Relaxed structures: I4/m Ti5Te4(110) on I4/m Nb5Te4(110)

1 cell of Ti5Te4(110) on 1 of Nb5Te4(110), with [001] along [001]; the film is strained by +1.8% and −1.4% in the plane and +0.0% along its normal. The learned potential PET-MAD placed the film on the substrate, for up to three pairs of terminations. DFT then relaxed up to 6 Å on each side of the interface, with the rest of the substrate held and the rest of the film rigid, and the same atoms of each slab alone.

The interface (10 Nb, 16 Te and 10 Ti atoms), relaxed in r2SCAN+rVV10:
36
Lattice="3.6846 0 0 1.8423 7.309 0 0 0 40.32" pbc="T T F"
Te 1.842 1.659 6.858
Te 3.684 4.812 7.621
Nb 1.84 6.927 7.556
Nb 3.684 2.356 8.979
Nb 1.842 0.103 9.5
Nb 1.843 5.101 9.834
Te 1.843 2.594 11.137
Nb 3.685 0.502 11.642
Te 3.685 5.667 11.923
Te 3.685 1.642 14.173
Nb 3.685 6.807 14.454
Te 1.844 4.77 15.058
Nb 1.84 2.234 16.206
Nb 1.842 7.293 16.688
Nb 3.682 5.053 17.201
Te 3.676 2.52 18.358
Nb 1.837 0.462 18.872
Te 1.84 5.644 19.25
Te 1.845 1.551 21.503
Ti 1.843 6.79 21.701
Te 3.683 4.807 22.363
Ti 3.69 2.247 23.441
Ti 3.684 7.271 23.921
Ti 1.842 4.981 24.389
Te 1.847 2.419 25.487
Ti 3.686 0.428 26.129
Te 3.686 5.668 26.337
Te 3.686 1.564 28.664
Ti 3.686 6.804 28.872
Te 1.843 4.773 29.482
Ti 1.844 2.244 30.643
Ti 1.843 7.228 31.019
Ti 3.687 4.914 31.553
Te 3.685 2.405 32.727
Ti 1.841 0.361 32.969
Te 1.843 5.675 33.51

The slab of I4/m Nb5Te4(110) alone (10 Nb and 8 Te atoms), relaxed in r2SCAN+rVV10:
18
Lattice="3.6846 0 0 1.8423 7.309 0 0 0 25.6" pbc="T T F"
Te 1.842 1.659 6.615
Nb 1.84 6.927 7.313
Te 3.684 4.812 7.378
Nb 3.684 2.356 8.735
Nb 1.842 0.103 9.256
Nb 1.843 5.101 9.591
Te 1.843 2.594 10.893
Nb 3.685 0.502 11.398
Te 3.685 5.667 11.679
Te 3.685 1.642 13.929
Nb 3.685 6.807 14.21
Te 1.847 4.72 14.802
Nb 1.84 2.17 16.117
Nb 1.85 7.227 16.364
Nb 3.69 5.065 16.952
Nb 1.827 0.57 18.316
Te 3.673 2.655 18.348
Te 1.836 5.807 19.047

The strained slab of I4/m Ti5Te4(110) alone (8 Te and 10 Ti atoms), relaxed in r2SCAN+rVV10:
18
Lattice="3.6846 0 0 1.8423 7.309 0 0 0 25.6" pbc="T T F"
Te 1.851 1.535 6.808
Ti 1.844 6.856 7.368
Te 3.685 4.827 7.579
Ti 3.695 2.352 8.756
Ti 3.685 7.283 9.284
Ti 1.841 4.947 9.658
Te 1.849 2.43 10.809
Ti 3.687 0.413 11.431
Te 3.687 5.652 11.639
Te 3.687 1.549 13.965
Ti 3.687 6.789 14.174
Te 1.844 4.758 14.783
Ti 1.845 2.229 15.944
Ti 1.844 7.213 16.32
Ti 3.688 4.899 16.854
Te 3.686 2.389 18.028
Ti 1.843 0.346 18.27
Te 1.844 5.66 18.811
